Relaxed structures: Pnna GeAsSe(001) on Fm-3m Xe(111)

3 cells of GeAsSe(001) on 10 of Xe(111), with [110] along [2-31]; the film is strained by +4.1% and +0.2% in the plane and −2.0% along its normal. The learned potential PET-MAD placed the film on the substrate, for up to three pairs of terminations. DFT then relaxed up to 6 Å on each side of the interface, with the rest of the substrate held and the rest of the film rigid, and the same atoms of each slab alone.

The interface (48 As, 48 Ge, 48 Se and 60 Xe atoms), relaxed in r2SCAN+rVV10:
204
Lattice="-2.1641 11.2449 0 -12.9845 -7.4966 0 0 0 56" pbc="T T F"
Xe -12.993 -2.508 6.86
Xe -8.665 -2.508 6.86
Xe -10.829 1.241 6.86
Xe -6.501 1.24 6.86
Xe -2.173 1.241 6.86
Xe -12.993 4.989 6.86
Xe -8.665 4.989 6.86
Xe -4.337 4.989 6.86
Xe -6.501 8.737 6.86
Xe -2.173 8.737 6.86
Xe -12.997 -4.999 10.473
Xe -8.668 -4.999 10.473
Xe -10.832 -1.25 10.473
Xe -6.504 -1.25 10.473
Xe -2.176 -1.25 10.473
Xe -12.997 2.498 10.473
Xe -8.668 2.498 10.473
Xe -4.34 2.498 10.473
Xe -6.504 6.246 10.473
Xe -2.176 6.246 10.473
Xe -10.82 -3.748 14.083
Xe -6.492 -3.748 14.083
Xe -12.985 0 14.083
Xe -8.656 0 14.083
Xe -4.328 0 14.083
Xe 0 0 14.083
Xe -10.82 3.748 14.083
Xe -6.492 3.748 14.083
Xe -2.164 3.748 14.083
Xe -4.328 7.497 14.083
Xe -10.82 -6.247 17.617
Xe -12.985 -2.499 17.617
Xe -8.656 -2.499 17.617
Xe -4.328 -2.499 17.617
Xe -10.82 1.249 17.617
Xe -6.492 1.249 17.617
Xe -2.164 1.249 17.617
Xe -8.656 4.998 17.617
Xe -4.328 4.998 17.617
Xe -2.164 8.746 17.617
Xe -12.993 -5 21.223
Xe -8.655 -4.978 21.219
Xe -10.834 -1.235 21.218
Xe -6.514 -1.248 21.217
Xe -2.187 -1.236 21.216
Xe -13.01 2.48 21.22
Xe -8.666 2.499 21.168
Xe -4.353 2.533 21.21
Xe -2.174 6.263 21.248
Xe -6.534 6.273 21.257
Xe -10.827 3.756 24.726
Xe -10.889 -3.744 24.761
Xe -8.612 0.018 24.805
Xe -4.319 0.053 24.772
Xe -2.188 3.7 24.804
Xe -15.129 3.712 24.911
Xe -6.546 3.804 24.878
Xe -4.335 7.497 24.872
Xe -6.545 -3.727 25.046
Xe -12.984 0.012 25.043
Se -9.327 -3.559 28.413
Se -5.237 -1.265 28.406
Se -10.276 -0.003 28.415
Se -1.394 5.194 28.407
Se -6.46 6.422 28.401
Se -2.329 8.751 28.399
As -12.703 -5.541 28.681
As -1.86 0.739 28.67
As -6.905 1.975 28.683
As -11.957 3.232 28.687
As -4.763 3.191 28.675
As -9.813 4.448 28.688
Ge -9.803 -1.783 29.89
Ge -1.867 6.972 29.881
Ge -6.925 8.202 29.882
Ge -13.307 -3.609 30.084
Ge -6.301 0.044 30.086
Ge -11.354 1.299 30.09
Ge -5.369 5.126 30.074
Ge -10.418 6.381 30.09
Ge -3.42 10.05 30.07
Ge -3.31 1.964 30.269
Ge -8.359 3.21 30.274
Ge -13.413 4.468 30.272
As -3.79 6.512 31.438
As -5 8.666 31.436
As -6.673 -3.49 31.458
As -11.727 -2.232 31.452
As -7.883 -1.332 31.455
As -12.939 -0.076 31.456
Se -9.941 -5.407 31.713
Se -4.615 0.591 31.708
Se -9.671 1.845 31.715
Se -14.732 3.102 31.707
Se -2.006 3.339 31.708
Se -7.043 4.58 31.709
Se -12.472 -4.794 34.208
Se -2.091 -0.02 34.21
Se -7.141 1.229 34.21
Se -12.19 2.479 34.21
Se -4.537 3.952 34.208
Se -9.586 5.202 34.208
As -5.357 -1.96 34.442
As -10.406 -0.711 34.442
As -2.471 8.035 34.442
As -9.196 -2.863 34.452
As -1.261 5.883 34.452
As -6.311 7.132 34.452
Ge -0.784 1.339 35.658
Ge -5.834 2.588 35.658
Ge -10.883 3.838 35.658
Ge -10.786 -4.237 35.822
Ge -3.771 -0.59 35.825
Ge -8.821 0.659 35.825
Ge -13.87 1.909 35.825
Ge -2.851 4.509 35.822
Ge -7.9 5.758 35.822
Ge -7.272 -2.421 36.007
Ge -12.322 -1.172 36.007
Ge -4.387 7.574 36.007
As -4.379 1.345 37.239
As -9.428 2.595 37.239
As -2.228 2.589 37.242
As -14.478 3.844 37.239
As -7.277 3.838 37.242
As -12.327 5.088 37.242
Se -11.887 -2.952 37.495
Se -7.706 -0.632 37.485
Se -12.755 0.617 37.485
Se -3.952 5.794 37.495
Se -9.002 7.043 37.495
Se -4.82 9.363 37.485
Se -9.371 -3.566 40.02
Se -5.194 -1.251 40.02
Se -10.243 -0.001 40.02
Se -1.436 5.18 40.02
Se -6.486 6.43 40.02
Se -2.309 8.745 40.02
As -12.697 -5.53 40.272
As -1.865 0.721 40.277
As -6.914 1.97 40.277
As -11.964 3.22 40.277
As -4.762 3.216 40.272
As -9.811 4.465 40.272
Ge -9.811 -1.785 41.506
Ge -1.876 6.961 41.506
Ge -6.926 8.211 41.506
Ge -13.321 -3.608 41.69
Ge -6.299 0.038 41.691
Ge -11.348 1.288 41.691
Ge -5.386 5.138 41.69
Ge -10.436 6.387 41.69
Ge -3.413 10.034 41.691
Ge -3.32 1.964 41.854
Ge -8.369 3.214 41.854
Ge -13.419 4.463 41.854
As -6.684 -3.485 43.062
As -11.733 -2.236 43.062
As -7.89 -1.332 43.065
As -12.939 -0.083 43.065
As -3.798 6.51 43.062
As -5.004 8.663 43.065
Se -9.959 -5.418 43.304
Se -4.618 0.604 43.309
Se -9.667 1.854 43.309
Se -14.717 3.103 43.309
Se -2.024 3.328 43.304
Se -7.073 4.577 43.304
Se -12.477 -4.773 45.791
Se -2.104 -0.021 45.8
Se -7.154 1.228 45.8
Se -12.203 2.478 45.8
Se -4.542 3.973 45.791
Se -9.592 5.223 45.791
As -9.211 -2.851 46.072
As -5.367 -1.942 46.07
As -10.417 -0.693 46.07
As -1.276 5.895 46.072
As -6.325 7.144 46.072
As -2.482 8.053 46.07
Ge -0.794 1.353 47.233
Ge -5.844 2.602 47.233
Ge -10.893 3.851 47.233
Ge -10.8 -4.224 47.425
Ge -3.78 -0.572 47.432
Ge -8.83 0.678 47.432
Ge -13.879 1.927 47.432
Ge -2.866 4.522 47.425
Ge -7.915 5.771 47.425
Ge -7.292 -2.394 47.627
Ge -12.342 -1.145 47.627
Ge -4.407 7.601 47.627
As -4.391 1.365 48.822
As -9.441 2.614 48.822
As -2.254 2.587 48.822
As -7.304 3.836 48.822
As -14.49 3.864 48.822
As -12.353 5.085 48.822
Se -11.864 -2.919 49.105
Se -7.764 -0.627 49.113
Se -12.813 0.623 49.113
Se -3.929 5.827 49.105
Se -8.979 7.077 49.105
Se -4.879 9.369 49.113

The strained slab of Pnna GeAsSe(001) alone (48 As, 48 Ge and 48 Se atoms), relaxed in r2SCAN+rVV10:
144
Lattice="-2.1641 11.2449 0 -12.9845 -7.4966 0 0 0 34.56" pbc="T T F"
Se -9.335 -3.552 6.925
Se -5.233 -1.261 6.926
Se -10.284 -0.012 6.925
Se -1.401 5.192 6.927
Se -6.448 6.442 6.927
Se -2.348 8.733 6.926
As -12.71 -5.544 7.216
As -1.863 0.734 7.211
As -6.908 1.987 7.213
As -11.96 3.234 7.212
As -4.773 3.206 7.216
As -9.823 4.454 7.215
Ge -9.809 -1.782 8.407
Ge -1.874 6.962 8.408
Ge -6.923 8.214 8.407
Ge -13.318 -3.605 8.609
Ge -6.297 0.049 8.603
Ge -11.346 1.298 8.604
Ge -5.384 5.141 8.609
Ge -10.433 6.392 8.608
Ge -3.413 10.042 8.603
Ge -3.314 1.971 8.803
Ge -8.364 3.22 8.803
Ge -13.416 4.467 8.802
As -6.678 -3.484 9.965
As -11.728 -2.236 9.965
As -7.883 -1.325 9.962
As -12.933 -0.078 9.961
As -3.795 6.51 9.964
As -4.998 8.67 9.964
Se -9.946 -5.406 10.24
Se -4.621 0.598 10.237
Se -9.672 1.847 10.238
Se -14.722 3.093 10.238
Se -2.009 3.34 10.243
Se -7.062 4.593 10.24
Se -12.472 -4.801 12.73
Se -2.091 -0.027 12.732
Se -7.141 1.222 12.732
Se -12.191 2.472 12.732
Se -4.537 3.945 12.73
Se -9.587 5.195 12.73
As -9.196 -2.87 12.974
As -5.357 -1.967 12.964
As -10.407 -0.718 12.964
As -1.262 5.876 12.974
As -6.311 7.125 12.974
As -2.472 8.028 12.964
Ge -0.785 1.332 14.18
Ge -5.834 2.582 14.18
Ge -10.884 3.831 14.18
Ge -10.786 -4.244 14.344
Ge -3.772 -0.597 14.347
Ge -8.821 0.653 14.347
Ge -13.871 1.902 14.347
Ge -2.851 4.502 14.344
Ge -7.901 5.751 14.344
Ge -7.272 -2.428 14.529
Ge -12.322 -1.179 14.529
Ge -4.387 7.567 14.529
As -4.379 1.338 15.761
As -9.429 2.588 15.761
As -2.228 2.582 15.764
As -14.478 3.837 15.761
As -7.278 3.832 15.764
As -12.327 5.081 15.764
Se -11.888 -2.959 16.017
Se -7.706 -0.639 16.007
Se -12.756 0.61 16.007
Se -3.953 5.787 16.017
Se -9.002 7.036 16.017
Se -4.821 9.356 16.007
Se -9.372 -3.573 18.542
Se -5.194 -1.258 18.542
Se -10.244 -0.008 18.542
Se -1.437 5.173 18.542
Se -6.486 6.423 18.542
Se -2.309 8.738 18.542
As -12.697 -5.537 18.794
As -1.865 0.714 18.799
As -6.915 1.964 18.799
As -11.964 3.213 18.799
As -4.762 3.209 18.794
As -9.812 4.459 18.794
Ge -9.811 -1.792 20.027
Ge -1.876 6.954 20.027
Ge -6.926 8.204 20.027
Ge -13.322 -3.615 20.211
Ge -6.299 0.032 20.213
Ge -11.348 1.281 20.213
Ge -5.387 5.131 20.211
Ge -10.436 6.38 20.211
Ge -3.413 10.027 20.213
Ge -3.32 1.958 20.375
Ge -8.37 3.207 20.375
Ge -13.419 4.456 20.375
As -6.684 -3.492 21.584
As -11.733 -2.243 21.584
As -7.89 -1.339 21.587
As -12.94 -0.09 21.587
As -3.799 6.503 21.584
As -5.005 8.656 21.587
Se -9.959 -5.425 21.826
Se -4.618 0.598 21.831
Se -9.668 1.847 21.831
Se -14.717 3.096 21.831
Se -2.024 3.321 21.826
Se -7.074 4.57 21.826
Se -12.478 -4.78 24.313
Se -2.104 -0.028 24.322
Se -7.154 1.221 24.322
Se -12.204 2.471 24.322
Se -4.543 3.966 24.313
Se -9.592 5.216 24.313
As -9.211 -2.858 24.594
As -5.368 -1.949 24.592
As -10.417 -0.7 24.592
As -1.276 5.888 24.594
As -6.326 7.138 24.594
As -2.482 8.046 24.592
Ge -0.795 1.346 25.755
Ge -5.844 2.595 25.755
Ge -10.894 3.844 25.755
Ge -10.801 -4.231 25.947
Ge -2.866 4.515 25.947
Ge -7.915 5.764 25.947
Ge -3.781 -0.578 25.954
Ge -8.83 0.671 25.954
Ge -13.88 1.92 25.954
Ge -7.292 -2.401 26.149
Ge -12.342 -1.152 26.149
Ge -4.407 7.594 26.149
As -4.391 1.358 27.344
As -9.441 2.607 27.344
As -2.255 2.58 27.343
As -7.304 3.829 27.343
As -14.49 3.857 27.344
As -12.354 5.078 27.343
Se -11.865 -2.926 27.626
Se -7.764 -0.634 27.635
Se -12.814 0.616 27.635
Se -3.93 5.82 27.626
Se -8.979 7.07 27.626
Se -4.879 9.362 27.635
